Relaxed structures from a DFT study of these cases:
- the reaction O-H* + Ru(tmm)(CO)3 → O-Ru(CO)3(tmm·H)* (Ru(tmm)(CO)3 = tricarbonyl(trimethylenemethane)ruthenium) at a full inhibitor layer of trimethoxy(propyl)silane (bound by Si(nPr)(OMe)3 + H* → SiC5H13O2* + CH4O; 2.8 per nm²), less one molecule per cell, on amorphous SiO2 with 4.1 OH per nm²
- the reaction Ru(tmm)(CO)3 → Ru(tmm)(CO)2* + CO (Ru(tmm)(CO)3 = tricarbonyl(trimethylenemethane)ruthenium) at a full inhibitor layer of trimethoxy(propyl)silane (bound by Si(nPr)(OMe)3 + H* → SiC5H13O2* + CH4O; 2.8 per nm²), less one molecule per cell, on amorphous SiO2 with 4.1 OH per nm²
- tricarbonyl(trimethylenemethane)ruthenium adsorbed on a full inhibitor layer of trimethoxy(propyl)silane (bound by Si(nPr)(OMe)3 + H* → SiC5H13O2* + CH4O; 2.8 per nm²), less one molecule per cell, on amorphous SiO2 with 4.1 OH per nm²
- the reaction [C5H13O2Si]* + Ru(tmm)(CO)3 → [C5H13O2Si]Ru(tmm)(CO)2* + CO (Ru(tmm)(CO)3 = tricarbonyl(trimethylenemethane)ruthenium) at a full inhibitor layer of trimethoxy(propyl)silane (bound by Si(nPr)(OMe)3 + H* → SiC5H13O2* + CH4O; 2.8 per nm²), less one molecule per cell, on amorphous SiO2 with 4.1 OH per nm²
- the reaction [C5H13O2Si]* + Ru(tmm)(CO)3 → [C5H13O2Si]Ru(tmm)(CO)2* + CO (Ru(tmm)(CO)3 = tricarbonyl(trimethylenemethane)ruthenium) at a full inhibitor layer of trimethoxy(propyl)silane (bound by Si(nPr)(OMe)3 + H* → SiC5H13O2* + CH4O; 2.8 per nm²) on amorphous SiO2 with 4.1 OH per nm²
- tricarbonyl(trimethylenemethane)ruthenium adsorbed on a full inhibitor layer of trimethoxy(propyl)silane (bound by Si(nPr)(OMe)3 + H* → SiC5H13O2* + CH4O; 2.8 per nm²) on amorphous SiO2 with 4.1 OH per nm²
- the reaction Ru(tmm)(CO)3 → Ru(tmm)(CO)2* + CO (Ru(tmm)(CO)3 = tricarbonyl(trimethylenemethane)ruthenium) at a full inhibitor layer of trimethoxy(propyl)silane (bound by Si(nPr)(OMe)3 + H* → SiC5H13O2* + CH4O; 2.8 per nm²) on amorphous SiO2 with 4.1 OH per nm²
- the reaction O-H* + Ru(tmm)(CO)3 → O-Ru(CO)3(tmm·H)* (Ru(tmm)(CO)3 = tricarbonyl(trimethylenemethane)ruthenium) at a full inhibitor layer of trimethoxy(propyl)silane (bound by Si(nPr)(OMe)3 + H* → SiC5H13O2* + CH4O; 2.8 per nm²) on amorphous SiO2 with 4.1 OH per nm²

They can include metastable forms and reference structures, such as a clean host or a free molecule. Learned potentials proposed many of the starting structures, and made any amorphous part.

A slab (C22H54O69RuSi32), relaxed in r2SCAN+rVV10 with the first 34 atoms held:
178
Lattice="12.0481 0 0 -0.1842 12.0409 0 0 0 32.5" pbc="T T F"
H 6.495 8.504 6
H 1.397 2.37 6.221
H 5.891 4.253 6.189
H 11.44 11.547 6.236
O 0.269 11.591 6.618
O 0.771 2.226 6.933
O 8.161 3.645 7.092
H 10.633 4.226 7.212
Si 6.606 3.958 7.436
Si 6.571 8.685 7.449
Si 0.771 0.764 7.654
O 7.192 10.182 7.744
H 2.94 4.14 7.884
Si 9.444 3.98 8.027
O 5.941 2.668 8.148
O 7.549 7.546 8.092
O 5.076 8.57 8.086
O 2.237 0.405 8.21
O 6.488 5.182 8.481
O 9.145 0.083 8.704
O 11.695 0.874 8.784
O 9.067 5.368 8.81
O 3.884 10.753 8.875
O 9.703 2.679 8.951
Si 7.654 6.183 8.968
Si 7.948 10.878 9.001
Si 3.326 0.06 9.347
Si 10.2 1.178 9.301
Si 4.285 9.267 9.312
O 8.806 9.659 9.647
O 2.968 8.441 9.835
O 6.863 11.426 10.101
O 5.329 9.28 10.562
O 2.308 11.819 10.685
Si 3.011 4.302 9.328
O 3.031 5.897 9.474
O 4.47 1.16 9.658
Si 5.358 2.512 9.659
O 4.369 3.736 9.991
O 1.783 3.619 10.141
O 7.304 6.462 10.517
Si 2.856 7.027 10.582
O 6.532 2.618 10.775
O 10.358 1.108 10.902
Si 9.187 9.469 11.219
O 1.415 6.791 11.292
O 10.663 10.024 11.491
O 11.726 3.3 11.572
O 4.126 7.051 11.606
O 9.03 3.174 11.743
Si 1.294 3.332 11.66
O 9.014 7.953 11.733
Si 7.111 11.485 11.719
Si 10.446 2.376 11.921
Si 4.987 8.408 11.921
O 7.959 0.864 12.035
Si 7.6 2.436 11.978
Si 7.675 7.063 11.964
Si 1.982 0.308 12.115
O 8.158 10.338 12.101
O 1.96 1.939 12.194
O 0.298 11.844 12.329
O 6.414 7.946 12.525
O 1.732 4.577 12.642
Si 1.199 6.118 12.757
Si 11.405 10.63 12.79
O 5.9 11.32 12.792
O 4.023 9.292 12.874
O 7.983 5.9 13.024
O 2.719 11.639 13.245
O 0.255 9.382 13.301
O 10.729 1.825 13.403
O 11.747 6.105 13.373
O 7.046 2.788 13.456
O 1.95 7.194 13.736
Si 3.346 10.313 13.935
O 10.364 11.267 13.872
Si 1.138 8.501 14.329
O 9.373 4.16 14.436
Si 5.917 11.342 14.439
Si 10.25 0.722 14.482
Si 8.632 5.607 14.475
H 4.702 7.379 14.609
O 8.705 1.049 14.809
Si 7.343 1.949 14.839
H 1.023 2.529 14.781
O 9.715 6.772 14.835
Si 11.302 6.525 14.901
O 2.288 9.495 14.857
O 6.196 0.807 14.977
H 10.14 4.043 15.009
O 4.479 10.807 14.957
O 7.017 10.339 15.066
H 2.508 1.631 15.194
O 0.074 7.859 15.373
C 1.802 2.394 15.538
O 7.495 5.529 15.627
H 2.336 3.339 15.651
C 4.914 7.508 15.67
O 11.077 0.921 15.837
H 7.063 6.394 15.836
H 9.938 9.909 15.793
O 11.677 5.302 15.906
O 6.291 7.829 15.854
H 7.224 3.865 16.006
O 7.191 2.895 16.121
H 4.261 8.282 16.075
H 4.709 6.567 16.183
Si 6.949 9.271 16.314
O 0.752 11.404 16.59
O 8.442 8.818 16.726
O 1.234 2.045 16.795
C 9.584 9.668 16.795
H 2.285 6.747 16.878
Si 0.205 0.787 16.953
H 4.628 1.689 17.148
H 9.549 2.848 17.131
H 2.761 11.276 17.096
H 10.37 9.127 17.321
H 9.357 10.598 17.328
H 1.784 9.825 17.392
C 1.786 10.914 17.435
H 4.205 3.439 17.508
H 9.062 4.521 17.493
Si 11.687 5.298 17.562
H 4.926 9.832 17.587
C 6.003 9.943 17.764
H 6.175 11.02 17.846
C 4.393 2.443 17.891
C 9.613 3.652 17.865
H 1.91 4.494 17.895
O 10.798 6.624 17.904
C 2.092 6.673 17.954
O 10.977 3.959 18.141
C 1.348 5.365 18.249
H 1.445 7.523 18.197
O 7.997 0.775 18.315
H 4.093 5.99 18.467
H 3.905 7.742 18.515
H 1.641 11.224 18.476
H 10.603 1.34 18.606
C 11.562 0.818 18.67
C 3.4 6.796 18.724
C 7.188 1.416 18.813
H 9.141 3.317 18.791
H 9.127 7.353 18.822
H 4.275 12.038 18.934
H 6.282 8.158 18.959
H 11.127 11.831 18.966
C 3.803 2.055 19.13
O 6.838 5.23 19.066
C 10.068 6.874 19.095
C 6.407 9.241 19.07
H 7.477 9.397 19.24
C 6.486 4.166 19.306
H 1.251 5.232 19.335
H 0.758 2.434 19.364
C 4.246 0.792 19.636
Ru 5.788 2.42 19.642
H 9.851 5.949 19.637
C 0.374 1.487 19.748
H 3.481 4.095 19.799
H 3.223 6.746 19.802
H 10.636 7.541 19.751
H 1.25 0.869 19.965
C 3.704 3.085 20.117
H 4.55 9.594 20.139
C 5.627 9.728 20.283
H 5.806 10.79 20.461
H 3.929 0.482 20.625
H 10.801 2.415 20.833
C 11.639 1.74 21.029
H 3.376 2.817 21.114
H 5.914 9.181 21.183
H 11.229 0.812 21.436
C 6.401 2.217 21.444
H 0.214 2.198 21.801
O 6.732 2.087 22.532

A slab (C22H54O69RuSi32), relaxed in r2SCAN+rVV10 with the first 34 atoms held:
178
Lattice="12.0481 0 0 -0.1842 12.0409 0 0 0 32.5" pbc="T T F"
H 6.495 8.504 6
H 1.397 2.37 6.221
H 5.891 4.253 6.189
H 11.44 11.547 6.236
O 0.269 11.591 6.618
O 0.771 2.226 6.933
O 8.161 3.645 7.092
H 10.633 4.226 7.212
Si 6.606 3.958 7.436
Si 6.571 8.685 7.449
Si 0.771 0.764 7.654
O 7.192 10.182 7.744
H 2.94 4.14 7.884
Si 9.444 3.98 8.027
O 5.941 2.668 8.148
O 7.549 7.546 8.092
O 5.076 8.57 8.086
O 2.237 0.405 8.21
O 6.488 5.182 8.481
O 9.145 0.083 8.704
O 11.695 0.874 8.784
O 9.067 5.368 8.81
O 3.884 10.753 8.875
O 9.703 2.679 8.951
Si 7.654 6.183 8.968
Si 7.948 10.878 9.001
Si 3.326 0.06 9.347
Si 10.2 1.178 9.301
Si 4.285 9.267 9.312
O 8.806 9.659 9.647
O 2.968 8.441 9.835
O 6.863 11.426 10.101
O 5.329 9.28 10.562
O 2.308 11.819 10.685
Si 3.01 4.302 9.328
O 3.017 5.896 9.476
O 4.468 1.162 9.659
Si 5.356 2.514 9.657
O 4.371 3.741 9.989
O 1.787 3.606 10.136
O 7.3 6.467 10.514
Si 2.849 7.027 10.584
O 6.536 2.622 10.764
O 10.36 1.112 10.903
Si 9.191 9.472 11.218
O 1.407 6.789 11.298
O 10.668 10.021 11.499
O 11.733 3.306 11.571
O 4.124 7.048 11.601
O 9.034 3.181 11.736
Si 1.302 3.328 11.658
O 9.012 7.957 11.732
Si 7.114 11.487 11.719
Si 10.45 2.384 11.917
Si 4.984 8.405 11.921
O 7.954 0.871 12.037
Si 7.603 2.444 11.967
Si 7.673 7.067 11.959
Si 1.985 0.304 12.118
O 8.167 10.346 12.1
O 1.959 1.935 12.198
O 0.303 11.835 12.335
O 6.412 7.945 12.526
O 1.752 4.574 12.633
Si 1.206 6.11 12.765
Si 11.398 10.634 12.803
O 5.909 11.31 12.794
O 4.016 9.284 12.874
O 7.992 5.899 13.008
O 2.723 11.636 13.246
O 0.224 9.38 13.346
O 10.729 1.845 13.405
O 7.042 2.812 13.439
O 11.768 6.059 13.415
O 1.956 7.202 13.727
Si 3.346 10.309 13.936
O 10.354 11.295 13.868
Si 1.139 8.493 14.343
Si 5.919 11.353 14.441
Si 10.241 0.745 14.481
O 9.356 4.17 14.451
Si 8.625 5.623 14.468
O 8.697 1.085 14.815
Si 7.325 1.972 14.821
H 0.984 2.762 14.772
O 9.717 6.783 14.826
H 4.626 7.417 14.785
Si 11.302 6.501 14.931
O 2.285 9.497 14.863
O 4.485 10.801 14.949
O 6.182 0.83 14.95
H 10.093 4.051 15.062
O 7.027 10.384 15.106
H 2.444 1.853 15.243
H 9.768 9.318 15.334
O 0.101 7.821 15.394
C 1.731 2.623 15.558
O 7.473 5.566 15.603
H 2.267 3.564 15.696
O 11.058 0.932 15.847
H 7.063 6.432 15.847
C 4.905 7.565 15.829
O 6.291 7.895 15.919
H 7.202 3.897 15.984
O 11.609 5.293 15.975
O 7.146 2.927 16.099
H 4.278 8.349 16.258
H 4.737 6.635 16.375
Si 6.927 9.347 16.383
C 9.623 9.556 16.385
H 9.6 10.641 16.503
O 0.91 11.643 16.614
O 1.106 2.281 16.791
H 2.297 6.32 16.757
O 8.42 8.968 16.869
H 3.081 0.113 16.993
Si 0.197 0.932 16.956
H 10.452 9.144 16.959
H 2.479 10.433 17.104
H 4.796 2.805 17.22
H 9.52 2.889 17.181
C 2.133 11.441 17.318
H 4.956 10.391 17.432
H 8.917 4.534 17.495
Si 11.597 5.358 17.635
C 5.939 10.054 17.78
C 9.487 3.701 17.912
C 2.271 6.311 17.854
O 10.759 6.739 17.882
H 1.039 8.097 18.014
H 6.864 1.878 18.125
C 4.291 2.557 18.147
H 1.592 4.261 18.129
H 2.776 8.414 18.06
H 6.454 10.963 18.119
H 9.536 0.399 18.178
H 3.211 2.647 18.158
H 3.27 5.995 18.175
O 10.808 4.089 18.27
C 1.248 5.279 18.341
C 1.998 7.716 18.376
H 1.997 11.544 18.401
O 6.704 5.709 18.502
H 5.243 8.184 18.619
C 11.571 0.941 18.677
H 10.328 11.091 18.715
H 8.97 3.341 18.805
C 10.303 0.108 18.905
H 11.385 1.987 18.942
H 9.407 7.867 18.905
C 4.906 1.601 19.014
C 6.335 1.634 19.038
C 5.778 9.079 18.955
C 6.212 4.833 19.054
C 10.198 7.149 19.122
H 6.763 8.728 19.279
H 0.31 0.6 19.361
H 1.155 5.338 19.432
H 1.978 7.721 19.469
H 9.77 6.299 19.663
H 10.96 7.622 19.75
H 6.856 1.022 19.766
H 4.052 10.059 19.827
Ru 5.314 3.411 19.961
C 5.039 9.701 20.132
C 9.751 0.268 20.316
C 4.28 1.449 20.291
H 3.202 1.539 20.356
H 9.479 1.309 20.513
H 5.591 10.558 20.525
H 8.678 11.691 20.472
C 3.929 4.522 20.664
H 4.902 8.985 20.945
H 4.752 0.82 21.036
O 3.107 5.176 21.124
H 10.31 12.018 21.062
C 6.399 3.401 21.535
O 7.074 3.346 22.458

A slab (C15H48O66Si32), relaxed in r2SCAN+rVV10 with the first 34 atoms held:
161
Lattice="12.0481 0 0 -0.1842 12.0409 0 0 0 30" pbc="T T F"
H 6.495 8.504 6
H 1.397 2.37 6.221
H 5.891 4.253 6.189
H 11.44 11.547 6.235
O 0.269 11.591 6.618
O 0.771 2.226 6.933
O 8.161 3.645 7.092
H 10.633 4.226 7.212
Si 6.606 3.958 7.436
Si 6.571 8.685 7.449
Si 0.771 0.764 7.654
O 7.192 10.182 7.744
H 2.94 4.14 7.884
Si 9.444 3.98 8.027
O 5.941 2.668 8.148
O 7.549 7.546 8.092
O 5.076 8.57 8.086
O 2.237 0.405 8.21
O 6.488 5.182 8.481
O 9.145 0.083 8.704
O 11.695 0.874 8.784
O 9.067 5.368 8.81
O 3.884 10.753 8.875
O 9.703 2.679 8.951
Si 7.654 6.183 8.968
Si 7.948 10.878 9.001
Si 3.326 0.06 9.346
Si 10.2 1.178 9.301
Si 4.285 9.267 9.312
O 8.806 9.659 9.647
O 2.968 8.441 9.835
O 6.863 11.426 10.101
O 5.329 9.28 10.562
O 2.308 11.819 10.685
Si 3.006 4.301 9.327
O 3.004 5.895 9.481
O 4.468 1.163 9.66
Si 5.355 2.517 9.659
O 4.369 3.743 9.988
O 1.783 3.602 10.132
O 7.301 6.466 10.515
Si 2.843 7.029 10.587
O 6.529 2.628 10.775
O 10.355 1.112 10.903
Si 9.193 9.471 11.218
O 1.403 6.8 11.308
O 10.673 10.014 11.493
O 11.729 3.307 11.568
O 4.121 7.047 11.601
O 9.03 3.182 11.741
Si 1.298 3.329 11.654
O 9.008 7.958 11.736
Si 7.116 11.487 11.717
Si 10.447 2.385 11.916
Si 4.979 8.406 11.92
O 7.946 0.873 12.041
Si 7.598 2.447 11.978
Si 7.669 7.068 11.962
Si 1.985 0.307 12.116
O 8.175 10.352 12.1
O 1.959 1.938 12.196
O 0.302 11.84 12.326
O 6.407 7.948 12.528
O 1.749 4.577 12.627
Si 1.204 6.111 12.772
Si 11.405 10.633 12.792
O 5.908 11.296 12.786
O 4.004 9.284 12.868
O 7.98 5.905 13.021
O 2.721 11.64 13.247
O 0.242 9.384 13.329
O 10.729 1.846 13.403
O 11.768 6.055 13.43
O 7.051 2.811 13.457
O 1.956 7.2 13.737
Si 3.344 10.312 13.934
O 10.363 11.289 13.861
Si 1.142 8.499 14.34
Si 5.923 11.344 14.432
Si 10.249 0.74 14.476
O 9.347 4.183 14.468
Si 8.612 5.634 14.483
H 0.869 2.872 14.727
O 8.705 1.066 14.811
Si 7.336 1.96 14.835
O 9.709 6.797 14.826
H 4.677 7.556 14.799
O 6.189 0.818 14.94
Si 11.294 6.517 14.937
O 2.286 9.501 14.868
O 4.49 10.795 14.943
H 2.348 1.968 15.143
H 10.077 4.064 15.087
O 7.031 10.369 15.093
H 9.747 9.324 15.324
O 0.092 7.841 15.388
C 1.645 2.735 15.485
H 2.183 3.677 15.605
O 7.469 5.593 15.628
O 11.072 0.926 15.837
H 7.067 6.466 15.863
C 4.915 7.627 15.862
H 7.197 3.857 16.024
O 11.593 5.33 16.007
O 6.303 7.92 16.034
O 7.182 2.889 16.133
H 4.709 6.666 16.333
H 4.285 8.391 16.319
Si 6.947 9.392 16.415
C 9.639 9.582 16.376
H 9.638 10.669 16.479
O 0.989 11.748 16.588
O 1.065 2.389 16.739
H 2.286 6.457 16.754
Si 0.224 1 16.93
O 8.441 9.024 16.907
H 10.478 9.163 16.93
H 3.132 0.293 17.005
H 2.605 10.593 17.05
H 9.597 3.001 17.15
C 2.213 11.577 17.297
H 4.977 10.46 17.421
H 8.92 4.591 17.582
Si 11.614 5.428 17.664
C 5.969 10.168 17.782
C 9.527 3.754 17.939
C 2.265 6.445 17.851
O 10.785 6.818 17.903
H 0.995 8.208 17.988
H 1.649 4.37 18.09
H 2.723 8.556 18.076
H 6.467 11.106 18.061
H 9.6 0.357 18.172
H 3.275 6.165 18.169
O 10.828 4.176 18.337
C 1.282 5.373 18.337
C 1.951 7.842 18.371
H 2.059 11.633 18.38
H 10.468 11.084 18.65
C 11.609 0.987 18.656
H 5.352 8.321 18.722
H 9.029 3.303 18.798
C 10.392 0.081 18.879
H 11.366 2.021 18.919
H 9.508 8.01 18.944
C 5.833 9.261 19.012
C 10.291 7.28 19.15
H 0.366 0.694 19.341
H 1.214 5.402 19.431
H 6.829 8.988 19.378
H 1.904 7.846 19.463
H 9.87 6.459 19.739
H 11.089 7.757 19.729
H 4.026 10.168 19.784
C 5.031 9.913 20.131
C 9.851 0.163 20.301
H 8.788 11.568 20.431
H 9.566 1.188 20.55
H 5.509 10.837 20.465
H 4.929 9.253 20.994
H 10.422 11.888 21.025

A slab (C15H48O66Si32), relaxed in r2SCAN+rVV10 with the first 34 atoms held:
161
Lattice="12.0481 0 0 -0.1842 12.0409 0 0 0 30" pbc="T T F"
H 6.495 8.504 6
H 1.397 2.37 6.221
H 5.891 4.253 6.189
H 11.44 11.547 6.235
O 0.269 11.591 6.618
O 0.771 2.226 6.933
O 8.161 3.645 7.092
H 10.633 4.226 7.212
Si 6.606 3.958 7.436
Si 6.571 8.685 7.449
Si 0.771 0.764 7.654
O 7.192 10.182 7.744
H 2.94 4.14 7.884
Si 9.444 3.98 8.027
O 5.941 2.668 8.148
O 7.549 7.546 8.092
O 5.076 8.57 8.086
O 2.237 0.405 8.21
O 6.488 5.182 8.481
O 9.145 0.083 8.704
O 11.695 0.874 8.784
O 9.067 5.368 8.81
O 3.884 10.753 8.875
O 9.703 2.679 8.951
Si 7.654 6.183 8.968
Si 7.948 10.878 9.001
Si 3.326 0.06 9.346
Si 10.2 1.178 9.301
Si 4.285 9.267 9.312
O 8.806 9.659 9.647
O 2.968 8.441 9.835
O 6.863 11.426 10.101
O 5.329 9.28 10.562
O 2.308 11.819 10.685
Si 3.009 4.302 9.327
O 3.018 5.896 9.479
O 4.469 1.161 9.659
Si 5.357 2.514 9.66
O 4.37 3.739 9.989
O 1.782 3.608 10.13
O 7.297 6.466 10.515
Si 2.847 7.028 10.585
O 6.528 2.62 10.78
O 10.353 1.111 10.903
Si 9.186 9.469 11.22
O 1.403 6.796 11.296
O 10.661 10.019 11.499
O 11.724 3.307 11.561
O 4.119 7.051 11.606
O 9.027 3.178 11.742
Si 1.293 3.331 11.65
O 9.005 7.954 11.737
Si 7.111 11.484 11.719
Si 10.445 2.383 11.916
Si 4.976 8.41 11.921
O 7.95 0.866 12.044
Si 7.597 2.439 11.983
Si 7.663 7.066 11.962
Si 1.978 0.31 12.112
O 8.163 10.343 12.102
O 1.955 1.94 12.192
O 0.292 11.845 12.313
O 6.404 7.95 12.528
O 1.74 4.576 12.627
Si 1.197 6.111 12.759
Si 11.404 10.637 12.792
O 5.901 11.3 12.788
O 4.005 9.294 12.867
O 7.965 5.899 13.019
O 2.704 11.641 13.248
O 0.251 9.387 13.311
O 10.734 1.845 13.402
O 11.752 6.068 13.398
O 7.055 2.797 13.465
O 1.949 7.193 13.731
Si 3.335 10.316 13.933
O 10.379 11.29 13.879
Si 1.137 8.496 14.327
Si 5.915 11.336 14.435
Si 10.269 0.745 14.488
O 9.346 4.176 14.455
Si 8.606 5.624 14.477
H 0.935 2.797 14.743
H 4.847 7.508 14.674
O 8.724 1.064 14.83
Si 7.349 1.95 14.846
O 9.698 6.791 14.816
Si 11.284 6.517 14.91
O 2.283 9.492 14.861
O 4.472 10.81 14.946
O 6.21 0.802 14.957
H 10.083 4.059 15.066
O 7.002 10.332 15.088
H 2.441 1.938 15.156
H 9.622 9.318 15.313
O 0.074 7.845 15.365
C 1.716 2.683 15.499
H 2.224 3.641 15.617
O 7.47 5.577 15.63
O 11.104 0.951 15.841
C 4.959 7.587 15.755
H 7.089 6.448 15.899
H 7.205 3.85 16.033
O 11.6 5.318 15.963
O 7.189 2.882 16.139
O 6.315 7.899 16.084
H 4.27 8.342 16.135
H 4.713 6.624 16.203
Si 6.916 9.4 16.442
C 9.618 9.546 16.377
H 9.739 10.622 16.509
O 0.937 11.655 16.604
O 1.154 2.317 16.755
Si 0.255 0.967 16.943
H 2.263 6.736 16.879
H 10.442 9.023 16.855
O 8.407 9.106 16.988
H 2.369 10.298 17.134
H 9.562 2.947 17.163
H 2.909 11.987 17.193
C 2.07 11.313 17.395
H 8.958 4.583 17.522
H 4.83 10.148 17.479
H 9.221 0.368 17.648
Si 11.601 5.406 17.618
C 5.886 10.181 17.768
H 6.135 11.249 17.824
C 9.533 3.739 17.913
C 2.006 6.789 17.943
O 10.72 6.765 17.855
H 1.354 7.664 18.043
H 1.811 4.619 18.092
O 10.858 4.123 18.276
C 1.243 5.521 18.343
H 3.786 7.916 18.474
H 1.839 11.346 18.465
H 10.917 10.91 18.594
C 9.322 0.084 18.699
C 11.719 0.951 18.697
H 3.963 6.167 18.652
H 9.025 3.353 18.798
C 3.267 7.001 18.768
H 11.273 1.918 18.941
H 8.508 11.251 18.87
H 9.526 7.99 18.961
C 10.296 7.236 19.126
H 5.89 8.453 19.074
C 6.069 9.531 19.145
C 10.589 11.839 19.071
H 0.584 0.903 19.303
H 8.927 0.91 19.294
H 1.117 5.496 19.434
H 7.111 9.635 19.462
H 9.878 6.424 19.729
H 11.131 7.687 19.672
H 3.026 7.084 19.83
H 4.098 10.003 19.912
H 10.643 11.656 20.149
C 5.146 10.135 20.195
H 5.326 11.207 20.298
H 5.288 9.672 21.173

A slab (C15H48O66Si32), relaxed in r2SCAN+rVV10 with the first 34 atoms held:
161
Lattice="12.0481 0 0 -0.1842 12.0409 0 0 0 30" pbc="T T F"
H 6.495 8.504 6
H 1.397 2.37 6.221
H 5.891 4.253 6.189
H 11.44 11.547 6.236
O 0.269 11.591 6.618
O 0.771 2.226 6.933
O 8.161 3.645 7.092
H 10.633 4.226 7.212
Si 6.606 3.958 7.436
Si 6.571 8.685 7.449
Si 0.771 0.764 7.654
O 7.192 10.182 7.744
H 2.94 4.14 7.884
Si 9.444 3.98 8.027
O 5.941 2.668 8.148
O 7.549 7.546 8.092
O 5.076 8.57 8.086
O 2.237 0.405 8.21
O 6.488 5.182 8.481
O 9.145 0.083 8.704
O 11.695 0.874 8.784
O 9.067 5.368 8.81
O 3.884 10.753 8.875
O 9.703 2.679 8.951
Si 7.654 6.183 8.968
Si 7.948 10.878 9.001
Si 3.326 0.06 9.346
Si 10.2 1.178 9.301
Si 4.285 9.267 9.312
O 8.806 9.659 9.647
O 2.968 8.441 9.835
O 6.863 11.426 10.101
O 5.329 9.28 10.562
O 2.308 11.819 10.685
Si 3.022 4.305 9.329
O 3.039 5.899 9.471
O 4.474 1.16 9.663
Si 5.365 2.512 9.662
O 4.382 3.739 9.992
O 1.8 3.62 10.146
O 7.314 6.462 10.521
Si 2.854 7.026 10.584
O 6.555 2.624 10.772
O 10.338 1.085 10.901
Si 9.201 9.477 11.215
O 1.41 6.78 11.285
O 11.738 3.264 11.545
O 10.67 10.046 11.485
O 4.128 7.048 11.603
Si 1.308 3.329 11.663
O 9.026 7.961 11.723
Si 7.111 11.472 11.72
O 9.056 3.162 11.837
Si 10.48 2.331 11.921
Si 4.979 8.409 11.922
O 7.959 0.855 12.036
Si 7.594 2.418 11.996
Si 7.675 7.092 11.963
Si 1.988 0.31 12.118
O 8.169 10.339 12.101
O 1.982 1.942 12.199
O 0.293 11.87 12.325
O 6.414 7.973 12.519
O 1.705 4.577 12.649
Si 1.171 6.121 12.757
Si 11.408 10.649 12.79
O 5.908 11.3 12.794
O 4.008 9.284 12.871
O 7.974 5.964 13.056
O 2.717 11.63 13.243
O 0.269 9.406 13.286
O 10.746 1.828 13.415
O 11.714 6.114 13.365
O 7.045 2.777 13.471
H 9.324 3.867 13.602
O 1.93 7.201 13.723
Si 3.342 10.305 13.938
O 10.366 11.283 13.874
Si 1.125 8.509 14.323
Si 5.928 11.325 14.444
Si 10.269 0.734 14.509
O 9.284 4.216 14.502
Si 8.58 5.676 14.534
O 8.726 1.08 14.833
Si 7.341 1.947 14.87
H 1.219 2.475 14.936
Si 11.301 6.509 14.916
O 9.711 6.786 14.91
O 2.283 9.494 14.861
O 4.485 10.794 14.948
O 6.212 0.791 14.972
H 4.495 7.593 15.006
O 7.032 10.333 15.085
H 2.531 1.292 15.196
O 0.052 7.877 15.354
C 1.976 2.121 15.643
O 7.44 5.617 15.677
O 11.119 0.918 15.846
H 2.674 2.934 15.845
H 9.921 9.809 15.752
O 11.765 5.33 15.908
H 7.021 6.475 15.93
C 4.813 7.694 16.045
H 7.211 3.853 16.058
O 6.219 7.936 16.103
O 7.156 2.886 16.151
Si 6.95 9.381 16.429
H 4.247 8.502 16.512
H 4.605 6.76 16.569
O 0.521 11.149 16.653
C 9.628 9.654 16.789
O 1.377 1.735 16.875
H 9.68 3.111 16.937
O 8.427 8.89 16.861
Si 0.188 0.628 16.995
H 2.251 5.593 17.242
H 10.413 9.091 17.293
H 1.329 9.396 17.328
H 9.508 10.627 17.279
H 5.067 10.59 17.422
H 2.421 10.796 17.42
Si 11.911 5.276 17.544
C 1.386 10.461 17.548
H 9.199 4.693 17.577
C 9.732 3.765 17.807
C 6.047 10.261 17.787
H 1.865 4.026 17.923
C 1.644 5.095 18.008
O 11.209 6.673 18.036
H 6.589 11.186 18.019
O 11.097 4.005 18.155
H 10.634 1.376 18.635
H 1.093 10.615 18.592
C 11.533 0.755 18.704
H 9.237 3.283 18.652
H 2.932 7.481 18.742
H 5.414 8.458 18.808
H 9.47 7.318 18.905
H 11.003 11.803 19.019
C 5.876 9.42 19.058
C 10.423 6.874 19.199
H 1.224 7.619 19.152
H 0.77 2.322 19.417
C 2.04 5.62 19.397
C 2.162 7.14 19.441
H 6.86 9.178 19.47
H 2.996 5.177 19.691
H 10.235 5.934 19.728
H 4.026 10.328 19.725
C 0.421 1.348 19.764
H 1.314 0.722 19.871
H 10.94 7.559 19.878
H 1.314 5.286 20.147
C 5.028 10.123 20.111
H 2.436 7.494 20.436
H 5.473 11.08 20.394
H 10.919 2.167 21.027
H 4.923 9.518 21.013
C 11.782 1.502 21.114
H 11.423 0.54 21.488
H 0.408 1.924 21.862
